Relaxed structures from a DFT study of these cases, among others:
- a parallel bilayer of PtSe2 on SnS2 in AbC AbC stacking; sites lettered from the bottom, anions in capitals, strained to a common lattice
- a parallel bilayer of PtSe2 on SnS2 in AbC BcA stacking; sites lettered from the bottom, anions in capitals, strained to a common lattice
- a parallel bilayer of PtSe2 on SnS2 midway between AbC AbC and AbC BcA stacking; sites lettered from the bottom, anions in capitals, strained to a common lattice
- a parallel bilayer of PtSe2 on SnS2 in AbC CaB stacking; sites lettered from the bottom, anions in capitals, strained to a common lattice
- a parallel bilayer of PtSe2 on SnS2 sliding from AbC AbC to AbC BcA stacking; sites lettered from the bottom, anions in capitals, strained to a common lattice
- a parallel bilayer of PtSe2 on SnS2 with its upper layer shifted 1/6 of the cell's long diagonal from AbC CaB stacking; sites lettered from the bottom, anions in capitals, strained to a common lattice
- a parallel bilayer of PtSe2 on SnS2 with its upper layer shifted 5/12 of the cell's long diagonal from AbC CaB stacking; sites lettered from the bottom, anions in capitals, strained to a common lattice
- a parallel bilayer of PtSe2 on SnS2 with its upper layer shifted 7/12 of the cell's long diagonal from AbC CaB stacking; sites lettered from the bottom, anions in capitals, strained to a common lattice

They can include metastable forms, forms that only their symmetry keeps from distorting, and reference structures, such as a clean host or a free molecule. Many lattices were held, and may come from another functional.

A free-standing sheet (2 S and 1 Sn atoms), relaxed in r2SCAN+rVV10:
3
Lattice="3.1796 -1.8357 0 3.1796 1.8357 0 0 0 17" pbc="T T F"
S 0 0 7.038
Sn 2.12 0 8.5
S 4.239 0 9.962

A free-standing sheet (1 Pt and 2 Se atoms), relaxed in r2SCAN+rVV10:
3
Lattice="3.1796 -1.8357 0 3.1796 1.8357 0 0 0 17" pbc="T T F"
Se 0 0 7.165
Pt 2.12 0 8.5
Se 4.239 0 9.835

A free-standing sheet (1 Pt, 2 S, 2 Se and 1 Sn atoms), relaxed in r2SCAN+rVV10:
6
Lattice="3.1796 -1.8357 0 3.1796 1.8357 0 0 0 23" pbc="T T F"
S 0 0 6.797
Sn 2.12 0 8.259
S 4.239 0 9.723
Se 4.239 0 13.531
Pt 0 0 14.867
Se 2.12 0 16.202

A free-standing sheet (1 Pt, 2 S, 2 Se and 1 Sn atoms), relaxed in r2SCAN+rVV10 with the layers' lateral shift held:
6
Lattice="3.1796 -1.8357 0 3.1796 1.8357 0 0 0 23" pbc="T T F"
S 0.006 0 6.947
Sn 2.123 0 8.409
S 4.23 0 9.873
Se 5.302 0 13.382
Pt 1.058 0 14.716
Se 3.178 0 16.052

A free-standing sheet (1 Pt, 2 S, 2 Se and 1 Sn atoms), relaxed in r2SCAN+rVV10:
6
Lattice="3.1796 -1.8357 0 3.1796 1.8357 0 0 0 23" pbc="T T F"
S 0 0 7.186
Sn 2.12 0 8.648
S 4.239 0 10.114
Se 0 0 13.145
Pt 2.12 0 14.474
Se 4.239 0 15.813

A free-standing sheet (1 Pt, 2 S, 2 Se and 1 Sn atoms), relaxed in r2SCAN+rVV10 with the layers' lateral shift held:
6
Lattice="3.1796 -1.8357 0 3.1796 1.8357 0 0 0 23" pbc="T T F"
S 6.355 0 7.142
Sn 2.118 0 8.604
S 4.246 0 10.069
Se 0.528 0 13.188
Pt 2.651 0 14.519
Se 4.77 0 15.857

A free-standing sheet (1 Pt, 2 S, 2 Se and 1 Sn atoms), relaxed in r2SCAN+rVV10 with the layers' lateral shift held:
6
Lattice="3.1796 -1.8357 0 3.1796 1.8357 0 0 0 23" pbc="T T F"
S 6.357 0 7.109
Sn 2.118 0 8.571
S 4.243 0 10.036
Se 1.06 0 13.221
Pt 3.181 0 14.553
Se 5.298 0 15.89

A free-standing sheet (1 Pt, 2 S, 2 Se and 1 Sn atoms), relaxed in r2SCAN+rVV10 with the layers' lateral shift held:
6
Lattice="3.1796 -1.8357 0 3.1796 1.8357 0 0 0 23" pbc="T T F"
S 0.001 0 7.139
Sn 2.12 0 8.601
S 4.238 0 10.066
Se 1.591 0 13.19
Pt 3.71 0 14.523
Se 5.828 0 15.86

A free-standing sheet (1 Pt, 2 S, 2 Se and 1 Sn atoms), relaxed in r2SCAN+rVV10:
6
Lattice="3.1796 -1.8357 0 3.1796 1.8357 0 0 0 23" pbc="T T F"
S 0 0 7.172
Sn 2.12 0 8.633
S 4.239 0 10.099
Se 2.12 0 13.158
Pt 4.239 0 14.49
Se 0 0 15.827

A free-standing sheet (1 Pt, 2 S, 2 Se and 1 Sn atoms), relaxed in r2SCAN+rVV10 with the layers' lateral shift held:
6
Lattice="3.1796 -1.8357 0 3.1796 1.8357 0 0 0 23" pbc="T T F"
S 6.354 0 6.952
Sn 2.117 0 8.413
S 4.247 0 9.878
Se 3.176 0 13.377
Pt 5.3 0 14.712
Se 1.062 0 16.048

A free-standing sheet (2 S and 1 Sn atoms), relaxed in rev-vdW-DF2:
3
Lattice="3.1997 -1.8473 0 3.1997 1.8473 0 0 0 17" pbc="T T F"
S 0 0 7.02
Sn 2.133 0 8.5
S 4.266 0 9.98

A free-standing sheet (1 Pt and 2 Se atoms), relaxed in rev-vdW-DF2:
3
Lattice="3.1997 -1.8473 0 3.1997 1.8473 0 0 0 17" pbc="T T F"
Se 0 0 7.159
Pt 2.133 0 8.5
Se 4.266 0 9.841

A free-standing sheet (1 Pt, 2 S, 2 Se and 1 Sn atoms), relaxed in rev-vdW-DF2:
6
Lattice="3.1997 -1.8473 0 3.1997 1.8473 0 0 0 23" pbc="T T F"
S 0 0 6.822
Sn 2.133 0 8.303
S 4.266 0 9.787
Se 4.266 0 13.494
Pt 0 0 14.835
Se 2.133 0 16.176

A free-standing sheet (1 Pt, 2 S, 2 Se and 1 Sn atoms), relaxed in rev-vdW-DF2 with the layers' lateral shift held:
6
Lattice="3.1997 -1.8473 0 3.1997 1.8473 0 0 0 23" pbc="T T F"
S 0.009 0 6.983
Sn 2.137 0 8.464
S 4.253 0 9.95
Se 5.336 0 13.334
Pt 1.065 0 14.673
Se 3.198 0 16.015

A free-standing sheet (1 Pt, 2 S, 2 Se and 1 Sn atoms), relaxed in rev-vdW-DF2:
6
Lattice="3.1997 -1.8473 0 3.1997 1.8473 0 0 0 23" pbc="T T F"
S 0 0 7.275
Sn 2.133 0 8.756
S 4.266 0 10.246
Se 0 0 13.043
Pt 2.133 0 14.375
Se 4.266 0 15.723

A free-standing sheet (1 Pt, 2 S, 2 Se and 1 Sn atoms), relaxed in rev-vdW-DF2 with the layers' lateral shift held:
6
Lattice="3.1997 -1.8473 0 3.1997 1.8473 0 0 0 23" pbc="T T F"
S 6.391 0 7.213
Sn 2.129 0 8.694
S 4.279 0 10.183
Se 0.532 0 13.105
Pt 2.668 0 14.439
Se 4.799 0 15.785

A free-standing sheet (1 Pt, 2 S, 2 Se and 1 Sn atoms), relaxed in rev-vdW-DF2 with the layers' lateral shift held:
6
Lattice="3.1997 -1.8473 0 3.1997 1.8473 0 0 0 23" pbc="T T F"
S 6.395 0 7.165
Sn 2.131 0 8.645
S 4.273 0 10.134
Se 1.067 0 13.152
Pt 3.201 0 14.489
Se 5.331 0 15.833

A free-standing sheet (1 Pt, 2 S, 2 Se and 1 Sn atoms), relaxed in rev-vdW-DF2 with the layers' lateral shift held:
6
Lattice="3.1997 -1.8473 0 3.1997 1.8473 0 0 0 23" pbc="T T F"
S 0.001 0 7.185
Sn 2.134 0 8.664
S 4.265 0 10.153
Se 1.602 0 13.133
Pt 3.733 0 14.47
Se 5.864 0 15.814

A free-standing sheet (1 Pt, 2 S, 2 Se and 1 Sn atoms), relaxed in rev-vdW-DF2:
6
Lattice="3.1997 -1.8473 0 3.1997 1.8473 0 0 0 23" pbc="T T F"
S 0 0 7.217
Sn 2.133 0 8.695
S 4.266 0 10.186
Se 2.133 0 13.101
Pt 4.266 0 14.439
Se 0 0 15.782

A free-standing sheet (1 Pt, 2 S, 2 Se and 1 Sn atoms), relaxed in rev-vdW-DF2 with the layers' lateral shift held:
6
Lattice="3.1997 -1.8473 0 3.1997 1.8473 0 0 0 23" pbc="T T F"
S 6.393 0 6.984
Sn 2.13 0 8.464
S 4.277 0 9.95
Se 3.196 0 13.333
Pt 5.334 0 14.673
Se 1.069 0 16.015

A free-standing sheet (2 S and 1 Sn atoms), relaxed in optB86b-vdW:
3
Lattice="3.1954 -1.8449 0 3.1954 1.8449 0 0 0 17" pbc="T T F"
S 0 0 7.02
Sn 2.13 0 8.5
S 4.261 0 9.98

A free-standing sheet (1 Pt and 2 Se atoms), relaxed in optB86b-vdW:
3
Lattice="3.1954 -1.8449 0 3.1954 1.8449 0 0 0 17" pbc="T T F"
Se 0 0 7.157
Pt 2.13 0 8.5
Se 4.261 0 9.843

A free-standing sheet (1 Pt, 2 S, 2 Se and 1 Sn atoms), relaxed in optB86b-vdW:
6
Lattice="3.1954 -1.8449 0 3.1954 1.8449 0 0 0 23" pbc="T T F"
S 0 0 6.823
Sn 2.13 0 8.303
S 4.261 0 9.788
Se 4.261 0 13.49
Pt 0 0 14.833
Se 2.13 0 16.176

A free-standing sheet (1 Pt, 2 S, 2 Se and 1 Sn atoms), relaxed in optB86b-vdW with the layers' lateral shift held:
6
Lattice="3.1954 -1.8449 0 3.1954 1.8449 0 0 0 23" pbc="T T F"
S 0.009 0 6.98
Sn 2.134 0 8.461
S 4.247 0 9.947
Se 5.329 0 13.333
Pt 1.063 0 14.674
Se 3.194 0 16.018

A free-standing sheet (1 Pt, 2 S, 2 Se and 1 Sn atoms), relaxed in optB86b-vdW:
6
Lattice="3.1954 -1.8449 0 3.1954 1.8449 0 0 0 23" pbc="T T F"
S 0 0 7.265
Sn 2.13 0 8.746
S 4.261 0 10.234
Se 0 0 13.051
Pt 2.13 0 14.384
Se 4.261 0 15.734

A free-standing sheet (1 Pt, 2 S, 2 Se and 1 Sn atoms), relaxed in optB86b-vdW with the layers' lateral shift held:
6
Lattice="3.1954 -1.8449 0 3.1954 1.8449 0 0 0 23" pbc="T T F"
S 6.383 0 7.204
Sn 2.126 0 8.685
S 4.273 0 10.173
Se 0.531 0 13.111
Pt 2.665 0 14.447
Se 4.793 0 15.794

A free-standing sheet (1 Pt, 2 S, 2 Se and 1 Sn atoms), relaxed in optB86b-vdW with the layers' lateral shift held:
6
Lattice="3.1954 -1.8449 0 3.1954 1.8449 0 0 0 23" pbc="T T F"
S 6.387 0 7.157
Sn 2.128 0 8.637
S 4.267 0 10.125
Se 1.065 0 13.157
Pt 3.197 0 14.496
Se 5.324 0 15.841

A free-standing sheet (1 Pt, 2 S, 2 Se and 1 Sn atoms), relaxed in optB86b-vdW with the layers' lateral shift held:
6
Lattice="3.1954 -1.8449 0 3.1954 1.8449 0 0 0 23" pbc="T T F"
S 0.001 0 7.179
Sn 2.131 0 8.658
S 4.259 0 10.147
Se 1.599 0 13.135
Pt 3.728 0 14.475
Se 5.856 0 15.82

A free-standing sheet (1 Pt, 2 S, 2 Se and 1 Sn atoms), relaxed in optB86b-vdW:
6
Lattice="3.1954 -1.8449 0 3.1954 1.8449 0 0 0 23" pbc="T T F"
S 0 0 7.211
Sn 2.13 0 8.69
S 4.261 0 10.18
Se 2.13 0 13.102
Pt 4.261 0 14.442
Se 0 0 15.787

A free-standing sheet (1 Pt, 2 S, 2 Se and 1 Sn atoms), relaxed in optB86b-vdW with the layers' lateral shift held:
6
Lattice="3.1954 -1.8449 0 3.1954 1.8449 0 0 0 23" pbc="T T F"
S 6.384 0 6.981
Sn 2.127 0 8.461
S 4.271 0 9.947
Se 3.192 0 13.332
Pt 5.327 0 14.675
Se 1.068 0 16.018

A free-standing sheet (2 S and 1 Sn atoms), relaxed in LDA:
3
Lattice="3.16 -1.8244 0 3.16 1.8244 0 0 0 17" pbc="T T F"
S 0 0 7.04
Sn 2.107 0 8.5
S 4.213 0 9.96

A free-standing sheet (1 Pt and 2 Se atoms), relaxed in LDA:
3
Lattice="3.16 -1.8244 0 3.16 1.8244 0 0 0 17" pbc="T T F"
Se 0 0 7.187
Pt 2.107 0 8.5
Se 4.213 0 9.813

A free-standing sheet (1 Pt, 2 S, 2 Se and 1 Sn atoms), relaxed in LDA:
6
Lattice="3.16 -1.8244 0 3.16 1.8244 0 0 0 23" pbc="T T F"
S 0 0 6.896
Sn 2.107 0 8.356
S 4.213 0 9.82
Se 4.213 0 13.475
Pt 0 0 14.789
Se 2.107 0 16.103

A free-standing sheet (1 Pt, 2 S, 2 Se and 1 Sn atoms), relaxed in LDA with the layers' lateral shift held:
6
Lattice="3.16 -1.8244 0 3.16 1.8244 0 0 0 23" pbc="T T F"
S 0.008 0 7.07
Sn 2.11 0 8.529
S 4.202 0 9.996
Se 5.269 0 13.302
Pt 1.052 0 14.614
Se 3.159 0 15.929

A free-standing sheet (1 Pt, 2 S, 2 Se and 1 Sn atoms), relaxed in LDA:
6
Lattice="3.16 -1.8244 0 3.16 1.8244 0 0 0 23" pbc="T T F"
S 0 0 7.442
Sn 2.107 0 8.903
S 4.213 0 10.377
Se 0 0 12.93
Pt 2.107 0 14.233
Se 4.213 0 15.556

A free-standing sheet (1 Pt, 2 S, 2 Se and 1 Sn atoms), relaxed in LDA with the layers' lateral shift held:
6
Lattice="3.16 -1.8244 0 3.16 1.8244 0 0 0 23" pbc="T T F"
S 6.309 0 7.357
Sn 2.102 0 8.818
S 4.23 0 10.291
Se 0.525 0 13.014
Pt 2.635 0 14.32
Se 4.74 0 15.64

A free-standing sheet (1 Pt, 2 S, 2 Se and 1 Sn atoms), relaxed in LDA with the layers' lateral shift held:
6
Lattice="3.16 -1.8244 0 3.16 1.8244 0 0 0 23" pbc="T T F"
S 6.315 0 7.287
Sn 2.104 0 8.746
S 4.221 0 10.218
Se 1.054 0 13.084
Pt 3.161 0 14.394
Se 5.265 0 15.711

A free-standing sheet (1 Pt, 2 S, 2 Se and 1 Sn atoms), relaxed in LDA with the layers' lateral shift held:
6
Lattice="3.16 -1.8244 0 3.16 1.8244 0 0 0 23" pbc="T T F"
S 0 0 7.307
Sn 2.107 0 8.765
S 4.213 0 10.237
Se 1.582 0 13.064
Pt 3.687 0 14.376
Se 5.791 0 15.691

A free-standing sheet (1 Pt, 2 S, 2 Se and 1 Sn atoms), relaxed in LDA:
6
Lattice="3.16 -1.8244 0 3.16 1.8244 0 0 0 23" pbc="T T F"
S 0 0 7.34
Sn 2.107 0 8.797
S 4.213 0 10.272
Se 2.107 0 13.031
Pt 4.213 0 14.343
Se 0 0 15.658

A free-standing sheet (1 Pt, 2 S, 2 Se and 1 Sn atoms), relaxed in LDA with the layers' lateral shift held:
6
Lattice="3.16 -1.8244 0 3.16 1.8244 0 0 0 23" pbc="T T F"
S 6.314 0 7.074
Sn 2.103 0 8.533
S 4.222 0 10
Se 3.157 0 13.298
Pt 5.268 0 14.611
Se 1.055 0 15.925

A free-standing sheet (1 Pt, 2 S, 2 Se and 1 Sn atoms), relaxed in r2SCAN+rVV10 with the layers' lateral shift held:
6
Lattice="3.1796 -1.8357 0 3.1796 1.8357 0 0 0 23" pbc="T T F"
S 3.178 1.829 7.038
Sn 2.119 -0.004 8.5
S 4.241 0.01 9.965
Se 1.06 0.456 13.292
Pt 3.18 0.46 14.625
Se 5.299 0.461 15.962
